FeCo2B4 (Immm)

FeCo2B4 was modelled from CrCo2B4 (Immm; itself a constructed crystal) by replacing Cr by Fe.

The geometry is from r2SCAN (500 eV cutoff) under symmetry constraints. Values from the hybrid HSE06, PBEsol and the machine-learned potential PET-OMat-S follow a separate relaxation.

Computing times, on virtual CPUs of a shared Intel Xeon server
Method | k-points | One run
r2SCAN | 12×12×12 | 3.4 min on 2 CPUs
PBEsol | 12×12×12 | 5 min on 1 CPU
r2SCAN (second run) | 12×12×12 | 1.9 min on 2 CPUs
HSE06 | 10×10×10 | 2.4 min on 12 CPUs
HISS | 10×10×10 | 2.2 min on 12 CPUs
PET-OMat-S | n/a | under 1 s on 1 CPU
One run is the wall time to compute the 7-atom cell from scratch, at fixed geometry with those k-points, plus any analysis of its bands, orbitals and charges, which differs between methods.

r2SCAN tends to overstate a metal's moments. HSE06 tends to make a metal's bands too wide and its moments too large, so a GGA is often nearer to measurement. The density of states is a broadened average over interpolated bands, and can be 20% or more from the value at the Fermi level itself. Bulk FeCo2B4 was computed with parallel spins. At its relaxed geometry under PBEsol, the lower of two antiparallel starts ends within 15 meV per magnetic atom, so the true order is left open. That test may not hold for r2SCAN, which finds much larger moments.

Property | r2SCAN | HSE06 | PBEsol | PET-OMat-S
Formation energy (eV/atom) | −0.168 | n/a | −0.316 | −0.255
Spin moment per atom (μB) | 0.37 | 0.56 | 0.22 | n/a
Volume per atom (Å³) | 7.60 | n/a | 7.44 | 7.61
Bulk modulus (GPa) | 279 | n/a | 300 | 283
Density of states at E_F (states/eV per atom) | 0.30 | 0.16 | 0.52 | n/a
Shear modulus (GPa) | 152 | n/a | 132 | 126
Debye temperature from elasticity (K) | 799 | n/a | 745 | 730
Highest phonon at Γ (cm⁻¹) | n/a | n/a | 902 | 907

It has no band gap in r2SCAN, and the states at the Fermi level are mainly Co d and Fe d. It has none in HSE06 or HISS either.

At 0 K, PBEsol finds no imaginary vibration at the zone centre.

The crystal is orthorhombic, Immm (No. 71), with a = 2.930 Å, b = 2.951 Å, c = 12.297 Å. Its sites are B 4i (0, 0, 0.4301), 4j (1/2, 0, 0.1500); Fe 2a (0, 0, 0); Co 4j (0, 1/2, 0.1846).